Relaxed structures from a DFT study of C at the Σ5 (001) twist grain boundary in fcc Ir

They can include metastable forms and reference structures, such as a clean host or a free molecule. Learned potentials proposed many of the starting structures, and made any amorphous part.

A periodic cell (1 C and 139 Ir atoms), relaxed in r2SCAN with the first 20 atoms held:
140
Lattice="6.0794 6.0794 0 -6.0794 6.0794 0 -1.2228 -2.4329 27.4378" pbc="T T T"
Ir -0.001 0.001 0.864
Ir -0.001 6.08 0.864
Ir -1.23 2.445 1.172
Ir 1.23 3.635 1.172
Ir -2.444 4.85 1.172
Ir 3.635 4.849 1.172
Ir -3.634 7.31 1.171
Ir 2.445 7.31 1.171
Ir -1.23 8.524 1.172
Ir 1.23 9.714 1.172
Ir -1.815 -0.624 26.271
Ir -0.621 1.839 26.271
Ir -3.026 3.052 26.274
Ir 3.053 3.052 26.274
Ir -5.492 4.243 26.271
Ir 0.587 4.243 26.271
Ir -1.815 5.455 26.271
Ir -0.621 7.919 26.271
Ir -4.259 6.686 26.572
Ir 1.82 6.686 26.572
Ir 0.609 1.819 3.002
Ir -3.038 3.045 3.041
Ir 3.041 3.046 3.043
Ir -0.604 4.277 3.003
Ir -4.265 5.479 3.002
Ir 1.815 5.48 3.005
Ir -1.811 6.694 3.004
Ir 4.27 6.693 3.004
Ir 0.607 7.897 3
Ir -0.604 10.356 3.002
Ir 0.003 0.014 4.944
Ir -1.201 2.45 4.942
Ir 1.206 3.659 4.941
Ir -2.431 4.891 4.942
Ir 3.647 4.891 4.943
Ir 0.004 6.095 4.945
Ir -3.641 7.299 4.944
Ir 2.438 7.299 4.941
Ir -1.202 8.528 4.942
Ir 1.209 9.739 4.941
Ir 0.627 1.843 6.862
Ir -3.036 3.063 6.864
Ir 3.037 3.066 6.875
Ir -0.619 4.281 6.866
Ir -4.255 5.477 6.864
Ir 1.824 5.486 6.868
Ir -1.817 6.723 6.865
Ir 4.266 6.723 6.868
Ir 0.629 7.922 6.864
Ir -0.617 10.353 6.863
Ir -0.003 0.031 8.781
Ir -1.204 2.466 8.794
Ir 1.204 3.672 8.795
Ir -2.428 4.903 8.797
Ir 3.65 4.895 8.774
Ir 0.002 6.11 8.789
Ir -3.645 7.307 8.791
Ir 2.444 7.329 8.803
Ir -1.198 8.536 8.786
Ir 1.215 9.752 8.795
Ir -1.807 0.618 10.711
Ir 0.597 1.848 10.727
Ir -3.027 3.092 10.704
Ir 3.058 3.07 10.68
Ir -0.596 4.324 10.728
Ir -4.278 5.512 10.716
Ir 1.835 5.512 10.716
Ir -1.823 6.702 10.74
Ir 0.61 7.922 10.731
Ir -0.593 10.375 10.73
Ir 1.275 3.679 12.521
Ir -1.192 2.499 12.588
Ir -4.851 3.668 12.555
Ir 3.641 4.879 12.558
Ir 2.458 7.35 12.551
Ir -3.626 7.362 12.559
Ir -1.222 8.544 12.56
Ir -2.459 4.995 12.722
Ir -0.008 0.038 12.832
Ir 0.052 6.146 12.822
C -1.355 4.027 13.995
Ir 3.033 2.995 14.629
Ir -2.991 3.061 14.67
Ir 0.404 4.279 14.839
Ir -0.576 1.721 14.94
Ir -5.475 4.238 14.905
Ir 4.267 5.448 14.904
Ir -4.26 6.605 14.861
Ir 1.779 6.616 14.872
Ir -0.605 7.846 14.883
Ir -2.456 1.183 16.734
Ir 1.236 2.396 16.711
Ir -3.631 4.829 16.716
Ir 2.415 4.811 16.708
Ir -0.037 6.033 16.742
Ir -2.422 7.25 16.687
Ir 1.22 8.466 16.709
Ir -1.235 9.686 16.711
Ir 0.008 -0.04 16.773
Ir -1.251 3.611 16.771
Ir 3.03 3.015 18.639
Ir 0.599 4.214 18.644
Ir -1.845 5.451 18.637
Ir -0.618 7.877 18.647
Ir -1.836 -0.632 18.665
Ir -0.607 1.799 18.662
Ir -3.062 3.006 18.656
Ir -5.476 4.206 18.652
Ir -4.244 6.664 18.655
Ir 1.815 6.653 18.651
Ir -0.013 -0.018 20.571
Ir -2.449 1.196 20.572
Ir -4.882 2.397 20.587
Ir 1.204 2.404 20.584
Ir -1.228 3.632 20.569
Ir -3.657 4.848 20.573
Ir 2.433 4.827 20.57
Ir -0.005 6.046 20.581
Ir -2.43 7.284 20.573
Ir -1.208 9.712 20.566
Ir -1.826 -0.614 22.498
Ir -0.618 1.8 22.501
Ir -3.058 3.026 22.492
Ir 3.025 3.026 22.495
Ir -5.464 4.236 22.502
Ir 0.614 4.236 22.499
Ir -1.831 5.466 22.498
Ir -4.263 6.673 22.502
Ir 1.818 6.669 22.506
Ir -0.617 7.877 22.503
Ir 0.006 -0.006 24.442
Ir -2.45 1.205 24.441
Ir -4.864 2.413 24.445
Ir 1.214 2.413 24.444
Ir -1.225 3.638 24.396
Ir -3.653 4.867 24.436
Ir 2.429 4.863 24.436
Ir 0.007 6.07 24.441
Ir -2.447 7.288 24.44
Ir -1.22 9.718 24.397

A periodic cell (1 C and 140 Ir atoms), relaxed in r2SCAN with the first 20 atoms held:
141
Lattice="6.0794 6.0794 0 -6.0794 6.0794 0 -1.2228 -2.4329 27.4378" pbc="T T T"
Ir -0.001 0.001 0.864
Ir -0.001 6.08 0.864
Ir -1.23 2.445 1.172
Ir 1.23 3.635 1.172
Ir -2.444 4.85 1.172
Ir 3.635 4.849 1.172
Ir -3.634 7.31 1.171
Ir 2.445 7.31 1.171
Ir -1.23 8.524 1.172
Ir 1.23 9.714 1.172
Ir -1.815 -0.624 26.271
Ir -0.621 1.839 26.271
Ir -3.026 3.052 26.274
Ir 3.053 3.052 26.274
Ir -5.492 4.243 26.271
Ir 0.587 4.243 26.271
Ir -1.815 5.455 26.271
Ir -0.621 7.919 26.271
Ir -4.259 6.686 26.572
Ir 1.82 6.686 26.572
Ir 0.608 1.809 2.994
Ir -3.037 3.04 3.033
Ir 3.044 3.039 3.032
Ir -0.602 4.267 2.994
Ir -4.265 5.473 2.998
Ir 1.815 5.473 2.997
Ir -1.808 6.685 2.994
Ir 4.272 6.686 2.993
Ir 0.607 7.888 2.993
Ir -0.603 10.348 2.994
Ir 0.005 0 4.931
Ir -1.199 2.434 4.928
Ir 1.213 3.643 4.925
Ir -2.431 4.873 4.928
Ir 3.65 4.879 4.925
Ir 0.005 6.075 4.926
Ir -3.638 7.282 4.927
Ir 2.435 7.284 4.925
Ir -1.199 8.514 4.929
Ir 1.207 9.724 4.928
Ir 0.628 1.822 6.841
Ir -3.032 3.034 6.844
Ir 3.045 3.036 6.849
Ir -0.614 4.258 6.842
Ir -4.253 5.453 6.843
Ir 1.828 5.455 6.847
Ir -1.807 6.703 6.84
Ir 4.264 6.699 6.845
Ir 0.632 7.898 6.845
Ir -0.622 10.335 6.844
Ir -0.008 0.003 8.758
Ir -1.199 2.431 8.767
Ir 1.221 3.648 8.763
Ir -2.403 4.867 8.756
Ir 3.651 4.878 8.771
Ir 0.012 6.071 8.764
Ir -3.63 7.297 8.756
Ir 2.438 7.28 8.77
Ir -1.196 8.508 8.769
Ir 1.21 9.711 8.766
Ir -4.257 5.474 10.554
Ir -1.799 0.596 10.712
Ir 0.601 1.84 10.681
Ir -3.021 3.012 10.652
Ir 3.038 3.035 10.671
Ir -0.599 4.27 10.702
Ir 1.821 5.471 10.712
Ir -1.783 6.688 10.679
Ir 0.622 7.886 10.71
Ir -0.616 10.328 10.688
Ir -1.221 2.443 12.546
Ir 1.227 3.644 12.545
Ir 3.638 4.838 12.549
Ir -1.223 8.51 12.534
Ir -4.881 3.546 12.618
Ir -2.377 4.829 12.583
C -4.301 5.473 12.555
Ir 2.462 7.3 12.551
Ir -3.615 7.37 12.59
Ir -0.085 0.02 12.944
Ir 0.004 6.077 12.876
Ir -3.049 3.028 14.627
Ir 3.027 3.041 14.586
Ir -0.616 1.824 14.918
Ir 0.588 4.268 14.901
Ir -1.814 5.491 14.931
Ir 4.248 5.474 14.919
Ir 1.797 6.67 14.894
Ir -0.607 7.89 14.903
Ir -5.505 4.261 14.97
Ir -4.284 6.695 14.965
Ir -2.45 1.225 16.744
Ir -1.235 3.651 16.743
Ir 2.416 4.857 16.743
Ir -2.444 7.309 16.749
Ir 1.222 8.505 16.743
Ir -1.251 9.721 16.745
Ir -0.022 0.01 16.794
Ir 1.207 2.446 16.756
Ir -3.653 4.857 16.755
Ir -0.003 6.083 16.779
Ir -1.849 -0.603 18.679
Ir -0.618 1.837 18.681
Ir -3.05 3.04 18.674
Ir 3.027 3.043 18.675
Ir -5.484 4.245 18.676
Ir 0.593 4.251 18.682
Ir -1.842 5.48 18.681
Ir -4.256 6.687 18.686
Ir 1.823 6.686 18.686
Ir -0.615 7.915 18.677
Ir -0.007 -0.007 20.603
Ir -2.433 1.226 20.598
Ir -4.876 2.424 20.597
Ir 1.198 2.424 20.598
Ir -1.228 3.659 20.592
Ir -3.657 4.866 20.596
Ir 2.422 4.864 20.6
Ir -0.007 6.075 20.606
Ir -2.435 7.307 20.597
Ir -1.226 9.735 20.59
Ir -1.829 -0.597 22.514
Ir -0.618 1.814 22.516
Ir -3.057 3.044 22.508
Ir 3.021 3.043 22.508
Ir -5.467 4.253 22.514
Ir 0.611 4.253 22.516
Ir -1.83 5.484 22.515
Ir -4.262 6.688 22.519
Ir 1.818 6.689 22.52
Ir -0.617 7.895 22.516
Ir -2.451 1.215 24.449
Ir -4.865 2.423 24.447
Ir 1.213 2.423 24.446
Ir -1.223 3.645 24.406
Ir -3.652 4.874 24.445
Ir 2.427 4.874 24.446
Ir -2.452 7.295 24.449
Ir -1.222 9.725 24.406
Ir 0.008 0.002 24.452
Ir 0.007 6.082 24.452

A periodic cell (1 C and 140 Ir atoms), relaxed in r2SCAN with the first 20 atoms held:
141
Lattice="6.0794 6.0794 0 -6.0794 6.0794 0 -1.2228 -2.4329 27.4378" pbc="T T T"
Ir -0.001 0.001 0.864
Ir -0.001 6.08 0.864
Ir -1.23 2.445 1.172
Ir 1.23 3.635 1.172
Ir -2.444 4.85 1.172
Ir 3.635 4.849 1.172
Ir -3.634 7.31 1.171
Ir 2.445 7.31 1.171
Ir -1.23 8.524 1.172
Ir 1.23 9.714 1.172
Ir -1.815 -0.624 26.271
Ir -0.621 1.839 26.271
Ir -3.026 3.052 26.274
Ir 3.053 3.052 26.274
Ir -5.492 4.243 26.271
Ir 0.587 4.243 26.271
Ir -1.815 5.455 26.271
Ir -0.621 7.919 26.271
Ir -4.259 6.686 26.572
Ir 1.82 6.686 26.572
Ir 0.604 1.812 2.994
Ir -3.043 3.041 3.032
Ir 3.038 3.04 3.033
Ir -0.606 4.27 2.995
Ir -4.269 5.475 2.995
Ir 1.809 5.473 2.993
Ir -1.812 6.687 2.998
Ir 4.267 6.686 2.996
Ir 0.604 7.891 2.994
Ir -0.605 10.351 2.993
Ir -0.002 0.006 4.926
Ir -1.211 2.437 4.926
Ir 1.202 3.647 4.928
Ir -2.439 4.877 4.927
Ir 3.646 4.876 4.925
Ir -0.003 6.08 4.931
Ir -3.646 7.287 4.928
Ir 2.431 7.281 4.925
Ir -1.205 8.515 4.928
Ir 1.201 9.726 4.929
Ir 0.617 1.822 6.841
Ir -3.043 3.044 6.849
Ir 3.034 3.046 6.844
Ir -0.626 4.258 6.842
Ir -4.27 5.456 6.84
Ir 1.817 5.46 6.846
Ir -1.824 6.706 6.843
Ir 4.254 6.704 6.846
Ir 0.624 7.904 6.843
Ir -0.63 10.341 6.846
Ir -0.01 0.009 8.764
Ir -1.218 2.431 8.763
Ir 1.201 3.648 8.766
Ir -2.448 4.862 8.756
Ir 3.644 4.88 8.77
Ir 0.011 6.076 8.758
Ir -3.675 7.293 8.756
Ir 2.43 7.281 8.771
Ir -1.207 8.528 8.766
Ir 1.198 9.73 8.769
Ir -1.819 6.686 10.552
Ir -1.819 0.609 10.711
Ir 0.602 1.811 10.702
Ir -3.034 3.044 10.672
Ir 3.024 3.067 10.652
Ir -0.599 4.241 10.681
Ir -4.294 5.472 10.679
Ir 1.802 5.484 10.711
Ir 0.618 7.912 10.689
Ir -0.619 10.354 10.71
Ir -1.222 2.436 12.545
Ir -4.85 3.65 12.534
Ir 1.227 3.638 12.546
Ir 2.445 7.32 12.55
Ir -2.46 4.79 12.59
Ir 3.621 4.86 12.55
C -1.773 6.688 12.553
Ir -3.697 7.33 12.582
Ir -1.192 8.615 12.62
Ir 0.005 0 12.877
Ir 0.09 6.058 12.944
Ir -3.035 3.04 14.586
Ir 3.04 3.051 14.626
Ir -0.6 1.81 14.902
Ir -5.484 4.267 14.9
Ir 0.605 4.254 14.918
Ir 4.273 5.49 14.896
Ir -4.274 6.669 14.929
Ir 1.824 6.686 14.918
Ir -1.803 5.465 14.968
Ir -0.586 7.896 14.972
Ir -2.427 1.221 16.743
Ir 1.229 2.427 16.745
Ir -3.648 4.848 16.75
Ir 2.439 4.853 16.746
Ir 1.244 8.516 16.748
Ir -1.228 9.732 16.74
Ir -0.003 -0.001 16.779
Ir -1.214 3.631 16.754
Ir 0.017 6.072 16.795
Ir -2.439 7.3 16.754
Ir -1.832 -0.606 18.68
Ir -0.601 1.826 18.683
Ir -3.037 3.035 18.675
Ir 3.04 3.038 18.674
Ir -5.472 4.244 18.677
Ir 0.611 4.24 18.681
Ir -1.833 5.471 18.679
Ir -4.246 6.678 18.688
Ir 1.84 6.682 18.686
Ir -0.603 7.913 18.676
Ir 0.002 -0.012 20.606
Ir -2.423 1.224 20.6
Ir -4.869 2.421 20.597
Ir 1.212 2.419 20.599
Ir -1.214 3.653 20.591
Ir -3.646 4.86 20.597
Ir 2.432 4.862 20.598
Ir 0.002 6.071 20.603
Ir -2.424 7.302 20.595
Ir -1.219 9.732 20.59
Ir -1.822 -0.599 22.516
Ir -0.61 1.812 22.517
Ir -3.051 3.042 22.508
Ir 3.028 3.041 22.508
Ir -5.461 4.25 22.516
Ir 0.619 4.251 22.515
Ir -1.821 5.481 22.515
Ir -4.254 6.685 22.52
Ir 1.824 6.687 22.519
Ir -0.611 7.892 22.514
Ir -2.449 1.215 24.45
Ir -4.863 2.421 24.447
Ir 1.217 2.422 24.447
Ir -1.219 3.645 24.406
Ir -3.649 4.873 24.445
Ir 2.43 4.873 24.445
Ir -2.448 7.294 24.449
Ir -1.219 9.724 24.406
Ir 0.011 0.001 24.452
Ir 0.011 6.081 24.452

A periodic cell (1 C and 140 Ir atoms), relaxed in r2SCAN with the first 20 atoms held:
141
Lattice="6.0794 6.0794 0 -6.0794 6.0794 0 -1.2228 -2.4329 27.4378" pbc="T T T"
Ir -0.001 0.001 0.864
Ir -0.001 6.08 0.864
Ir -1.23 2.445 1.172
Ir 1.23 3.635 1.172
Ir -2.444 4.85 1.172
Ir 3.635 4.849 1.172
Ir -3.634 7.31 1.171
Ir 2.445 7.31 1.171
Ir -1.23 8.524 1.172
Ir 1.23 9.714 1.172
Ir -1.815 -0.624 26.271
Ir -0.621 1.839 26.271
Ir -3.026 3.052 26.274
Ir 3.053 3.052 26.274
Ir -5.492 4.243 26.271
Ir 0.587 4.243 26.271
Ir -1.815 5.455 26.271
Ir -0.621 7.919 26.271
Ir -4.259 6.686 26.572
Ir 1.82 6.686 26.572
Ir 0.607 1.812 2.996
Ir -3.038 3.044 3.032
Ir 3.041 3.042 3.033
Ir -0.604 4.271 2.994
Ir -4.266 5.476 2.995
Ir 1.813 5.476 2.995
Ir -1.809 6.686 2.994
Ir 4.27 6.688 2.995
Ir 0.607 7.892 2.995
Ir -0.604 10.351 2.992
Ir 0.001 0.004 4.93
Ir -1.201 2.44 4.928
Ir 1.208 3.648 4.928
Ir -2.433 4.879 4.929
Ir 3.647 4.879 4.928
Ir 0.006 6.083 4.926
Ir -3.642 7.286 4.928
Ir 2.439 7.292 4.925
Ir -1.203 8.514 4.925
Ir 1.201 9.73 4.925
Ir 0.628 1.825 6.843
Ir -3.034 3.044 6.848
Ir 3.046 3.046 6.844
Ir -0.624 4.271 6.84
Ir -4.254 5.457 6.843
Ir 1.822 5.465 6.841
Ir -1.817 6.71 6.844
Ir 4.259 6.705 6.841
Ir 0.626 7.907 6.847
Ir -0.619 10.342 6.847
Ir -0.002 -0.009 8.757
Ir -1.217 2.449 8.756
Ir 1.214 3.675 8.756
Ir -2.428 4.882 8.77
Ir 3.649 4.879 8.765
Ir 0.009 6.09 8.764
Ir -3.631 7.287 8.766
Ir 2.432 7.298 8.763
Ir -1.199 8.515 8.77
Ir 1.202 9.73 8.771
Ir 0.608 1.821 10.554
Ir -1.839 0.6 10.679
Ir -3.034 3.036 10.671
Ir 3.068 3.057 10.653
Ir -0.607 4.297 10.681
Ir -4.246 5.463 10.687
Ir 1.811 5.479 10.702
Ir -1.806 6.7 10.708
Ir 0.609 7.899 10.712
Ir -0.595 10.359 10.713
Ir -4.838 3.64 12.547
Ir -2.432 4.85 12.535
Ir 3.637 4.855 12.546
Ir 2.44 7.306 12.546
Ir -1.215 8.539 12.55
C 0.611 1.776 12.555
Ir -1.287 2.459 12.588
Ir 1.252 3.701 12.584
Ir -3.539 7.277 12.621
Ir -0.018 -0.088 12.944
Ir 0.005 6.077 12.876
Ir -3.044 3.032 14.585
Ir 3.048 3.035 14.627
Ir -5.477 4.25 14.922
Ir 0.584 4.268 14.933
Ir -1.814 5.481 14.898
Ir 4.253 5.47 14.916
Ir 1.806 6.671 14.896
Ir -0.597 7.882 14.901
Ir -0.622 1.8 14.97
Ir -4.267 6.658 14.967
Ir -1.238 3.642 16.744
Ir 2.422 4.849 16.748
Ir -2.432 7.298 16.746
Ir 1.224 8.499 16.74
Ir -1.233 9.713 16.74
Ir -0.011 -0.017 16.794
Ir -2.452 1.206 16.758
Ir 1.221 2.431 16.752
Ir -3.647 4.836 16.751
Ir -0.005 6.08 16.78
Ir -1.844 -0.614 18.681
Ir -0.613 1.826 18.679
Ir -3.049 3.031 18.675
Ir 3.034 3.033 18.674
Ir -5.479 4.235 18.679
Ir 0.597 4.241 18.681
Ir -1.84 5.469 18.678
Ir -4.249 6.676 18.683
Ir 1.824 6.675 18.689
Ir -0.611 7.905 18.679
Ir -0.003 -0.013 20.603
Ir -2.431 1.217 20.598
Ir -4.874 2.417 20.6
Ir 1.204 2.417 20.596
Ir -1.224 3.649 20.591
Ir -3.652 4.858 20.597
Ir 2.424 4.856 20.598
Ir -0.007 6.067 20.607
Ir -2.431 7.302 20.597
Ir -1.222 9.731 20.591
Ir -1.826 -0.601 22.515
Ir -0.615 1.81 22.515
Ir -3.055 3.039 22.508
Ir 3.024 3.039 22.508
Ir -5.464 4.249 22.514
Ir 0.613 4.247 22.515
Ir -1.828 5.479 22.515
Ir -4.259 6.685 22.518
Ir 1.82 6.683 22.52
Ir -0.616 7.89 22.516
Ir -2.45 1.213 24.449
Ir -4.865 2.421 24.447
Ir 1.215 2.42 24.447
Ir -1.222 3.644 24.406
Ir -3.651 4.872 24.446
Ir 2.429 4.871 24.444
Ir -2.45 7.293 24.449
Ir -1.221 9.724 24.406
Ir 0.009 0 24.452
Ir 0.008 6.079 24.452

A periodic cell (1 C and 140 Ir atoms), relaxed in r2SCAN with the first 20 atoms held:
141
Lattice="6.0794 6.0794 0 -6.0794 6.0794 0 -1.2228 -2.4329 27.4378" pbc="T T T"
Ir -0.001 0.001 0.864
Ir -0.001 6.08 0.864
Ir -1.23 2.445 1.172
Ir 1.23 3.635 1.172
Ir -2.444 4.85 1.172
Ir 3.635 4.849 1.172
Ir -3.634 7.31 1.171
Ir 2.445 7.31 1.171
Ir -1.23 8.524 1.172
Ir 1.23 9.714 1.172
Ir -1.815 -0.624 26.271
Ir -0.621 1.839 26.271
Ir -3.026 3.052 26.274
Ir 3.053 3.052 26.274
Ir -5.492 4.243 26.271
Ir 0.587 4.243 26.271
Ir -1.815 5.455 26.271
Ir -0.621 7.919 26.271
Ir -4.259 6.686 26.572
Ir 1.82 6.686 26.572
Ir 0.608 1.814 2.996
Ir -3.037 3.043 3.034
Ir 3.044 3.042 3.034
Ir -0.602 4.272 2.995
Ir -4.265 5.477 2.998
Ir 1.814 5.477 2.997
Ir -1.808 6.689 2.996
Ir 4.272 6.689 2.995
Ir 0.608 7.891 2.993
Ir -0.602 10.351 2.994
Ir 0.005 0.008 4.931
Ir -1.199 2.442 4.931
Ir 1.212 3.65 4.927
Ir -2.431 4.879 4.929
Ir 3.651 4.884 4.926
Ir 0.004 6.083 4.929
Ir -3.637 7.29 4.929
Ir 2.438 7.291 4.927
Ir -1.199 8.52 4.931
Ir 1.207 9.731 4.928
Ir 0.629 1.83 6.843
Ir -3.032 3.046 6.846
Ir 3.046 3.05 6.85
Ir -0.615 4.269 6.849
Ir -4.253 5.462 6.845
Ir 1.829 5.467 6.848
Ir -1.81 6.712 6.844
Ir 4.265 6.71 6.845
Ir 0.632 7.908 6.846
Ir -0.619 10.345 6.847
Ir 0.004 0.015 8.764
Ir -1.199 2.444 8.77
Ir 1.226 3.656 8.759
Ir -2.418 4.883 8.764
Ir 3.657 4.898 8.768
Ir 0.012 6.083 8.764
Ir -3.633 7.297 8.76
Ir 2.44 7.296 8.773
Ir -1.194 8.52 8.77
Ir 1.211 9.731 8.768
Ir -4.248 5.486 10.61
Ir -1.801 0.616 10.717
Ir 0.606 1.845 10.681
Ir -3.023 3.042 10.656
Ir 3.046 3.057 10.656
Ir -0.59 4.284 10.697
Ir 1.819 5.489 10.711
Ir -1.785 6.699 10.681
Ir 0.621 7.906 10.706
Ir -0.606 10.348 10.688
Ir -1.22 2.473 12.547
Ir 1.234 3.651 12.538
Ir 3.632 4.849 12.542
Ir -3.614 7.388 12.539
Ir -1.208 8.532 12.54
Ir -4.851 3.64 12.568
Ir -2.424 4.862 12.567
Ir 2.445 7.326 12.551
Ir -0.093 0.041 12.877
Ir -0.004 6.079 12.87
C -4.259 5.547 13.223
Ir -3.026 2.989 14.615
Ir 3.025 3.036 14.593
Ir -0.619 1.812 14.918
Ir 0.587 4.252 14.896
Ir -1.79 5.463 14.936
Ir 4.25 5.474 14.906
Ir -4.269 6.618 14.914
Ir 1.793 6.663 14.889
Ir -0.615 7.872 14.903
Ir -5.52 4.214 14.956
Ir -2.447 1.212 16.741
Ir -1.228 3.631 16.744
Ir 2.421 4.843 16.733
Ir -2.457 7.295 16.743
Ir 1.215 8.489 16.746
Ir -1.254 9.707 16.737
Ir -0.008 -0.005 16.785
Ir 1.21 2.447 16.753
Ir -3.648 4.827 16.763
Ir 0.001 6.065 16.78
Ir -1.845 -0.615 18.672
Ir -0.613 1.822 18.675
Ir -3.048 3.025 18.674
Ir 3.024 3.031 18.67
Ir -5.485 4.234 18.673
Ir 0.594 4.25 18.692
Ir -1.846 5.469 18.677
Ir -4.257 6.677 18.679
Ir 1.826 6.677 18.681
Ir -0.62 7.902 18.67
Ir -0.008 -0.016 20.602
Ir -2.432 1.217 20.596
Ir -4.877 2.415 20.594
Ir 1.199 2.416 20.596
Ir -1.229 3.649 20.591
Ir -3.658 4.857 20.594
Ir 2.426 4.856 20.599
Ir -0.007 6.064 20.598
Ir -2.435 7.301 20.595
Ir -1.226 9.728 20.587
Ir -1.828 -0.603 22.514
Ir -0.618 1.809 22.514
Ir -3.057 3.038 22.506
Ir 3.022 3.037 22.507
Ir -5.467 4.245 22.512
Ir 0.612 4.247 22.514
Ir -1.83 5.479 22.512
Ir -4.262 6.682 22.518
Ir 1.818 6.684 22.519
Ir -0.616 7.888 22.512
Ir -2.451 1.212 24.448
Ir -4.866 2.419 24.446
Ir 1.214 2.419 24.446
Ir -1.222 3.643 24.405
Ir -3.652 4.87 24.443
Ir 2.427 4.871 24.445
Ir -2.451 7.293 24.448
Ir -1.222 9.724 24.407
Ir 0.008 -0.001 24.452
Ir 0.006 6.078 24.451

A periodic cell (1 C and 140 Ir atoms), relaxed in r2SCAN with the first 20 atoms held:
141
Lattice="6.0794 6.0794 0 -6.0794 6.0794 0 -1.2228 -2.4329 27.4378" pbc="T T T"
Ir -0.001 0.001 0.864
Ir -0.001 6.08 0.864
Ir -1.23 2.445 1.172
Ir 1.23 3.635 1.172
Ir -2.444 4.85 1.172
Ir 3.635 4.849 1.172
Ir -3.634 7.31 1.171
Ir 2.445 7.31 1.171
Ir -1.23 8.524 1.172
Ir 1.23 9.714 1.172
Ir -1.815 -0.624 26.271
Ir -0.621 1.839 26.271
Ir -3.026 3.052 26.274
Ir 3.053 3.052 26.274
Ir -5.492 4.243 26.271
Ir 0.587 4.243 26.271
Ir -1.815 5.455 26.271
Ir -0.621 7.919 26.271
Ir -4.259 6.686 26.572
Ir 1.82 6.686 26.572
Ir 0.609 1.811 2.995
Ir -3.037 3.042 3.035
Ir 3.042 3.041 3.034
Ir -0.602 4.271 2.995
Ir -4.265 5.475 2.997
Ir 1.815 5.475 2.997
Ir -1.807 6.687 2.997
Ir 4.272 6.687 2.995
Ir 0.609 7.892 2.995
Ir -0.602 10.351 2.993
Ir 0.007 0.003 4.931
Ir -1.199 2.438 4.928
Ir 1.21 3.649 4.929
Ir -2.431 4.879 4.929
Ir 3.652 4.878 4.928
Ir 0.005 6.083 4.932
Ir -3.638 7.288 4.929
Ir 2.44 7.287 4.928
Ir -1.198 8.517 4.93
Ir 1.209 9.727 4.931
Ir 0.63 1.828 6.846
Ir 3.049 3.045 6.847
Ir -0.616 4.266 6.845
Ir -4.254 5.463 6.847
Ir 1.829 5.46 6.846
Ir -1.814 6.708 6.848
Ir 4.266 6.703 6.843
Ir 0.631 7.904 6.847
Ir -0.616 10.343 6.848
Ir -3.03 3.045 6.851
Ir -1.209 2.442 8.749
Ir 0.009 0.01 8.764
Ir 1.216 3.648 8.766
Ir -2.427 4.882 8.765
Ir 3.655 4.88 8.769
Ir 0.015 6.083 8.76
Ir -3.638 7.292 8.769
Ir 2.442 7.288 8.767
Ir -1.193 8.521 8.768
Ir 1.216 9.735 8.771
Ir -1.8 0.612 10.71
Ir 0.589 1.826 10.688
Ir -3.022 3.035 10.663
Ir 3.047 3.045 10.658
Ir -0.59 4.265 10.693
Ir -4.259 5.492 10.698
Ir 1.824 5.483 10.701
Ir -1.784 6.681 10.678
Ir 0.629 7.9 10.695
Ir -0.587 10.369 10.701
Ir -1.21 2.45 12.546
Ir -4.831 3.649 12.539
Ir 1.229 3.653 12.523
Ir -2.424 4.829 12.504
Ir 3.645 4.864 12.534
Ir -3.575 7.304 12.523
Ir 2.462 7.32 12.55
Ir -1.17 8.554 12.486
Ir 0.007 0.008 12.848
Ir 0.055 6.061 12.83
C -2.513 7.298 14.217
Ir -3.046 3.049 14.573
Ir 2.991 3.133 14.568
Ir -0.62 1.805 14.905
Ir -5.497 4.252 14.901
Ir 0.562 4.262 14.893
Ir -1.824 5.466 14.874
Ir 4.267 5.485 14.898
Ir -4.356 6.66 14.897
Ir 1.789 6.68 14.888
Ir -0.605 7.889 14.875
Ir -2.454 1.217 16.732
Ir -1.247 3.632 16.739
Ir 2.417 4.844 16.726
Ir 1.21 8.498 16.736
Ir -0.02 -0.004 16.787
Ir 1.192 2.433 16.76
Ir -3.667 4.828 16.76
Ir -0.006 6.064 16.787
Ir -2.451 7.285 16.832
Ir -1.231 9.727 16.752
Ir -1.862 -0.617 18.673
Ir -0.621 1.813 18.683
Ir -3.048 3.028 18.67
Ir 3.019 3.036 18.67
Ir -5.484 4.236 18.672
Ir 0.593 4.241 18.673
Ir -1.846 5.46 18.676
Ir -4.263 6.673 18.688
Ir 1.818 6.68 18.675
Ir -0.616 7.906 18.673
Ir -0.012 -0.012 20.599
Ir -2.44 1.218 20.594
Ir -4.881 2.414 20.596
Ir 1.197 2.418 20.598
Ir -1.231 3.648 20.586
Ir -3.661 4.854 20.598
Ir 2.42 4.858 20.596
Ir -0.008 6.064 20.603
Ir -2.435 7.3 20.597
Ir -1.229 9.73 20.588
Ir -1.834 -0.603 22.516
Ir -0.619 1.807 22.516
Ir -3.057 3.039 22.509
Ir 3.018 3.038 22.508
Ir -5.47 4.247 22.511
Ir 0.61 4.247 22.512
Ir -1.83 5.479 22.513
Ir -4.264 6.681 22.518
Ir 1.815 6.685 22.52
Ir -0.62 7.891 22.514
Ir -2.453 1.212 24.448
Ir -4.866 2.42 24.447
Ir 1.212 2.42 24.446
Ir -1.224 3.643 24.406
Ir -3.654 4.871 24.444
Ir 2.425 4.871 24.446
Ir -2.452 7.293 24.447
Ir -1.222 9.723 24.406
Ir 0.006 -0.002 24.452
Ir 0.006 6.078 24.452
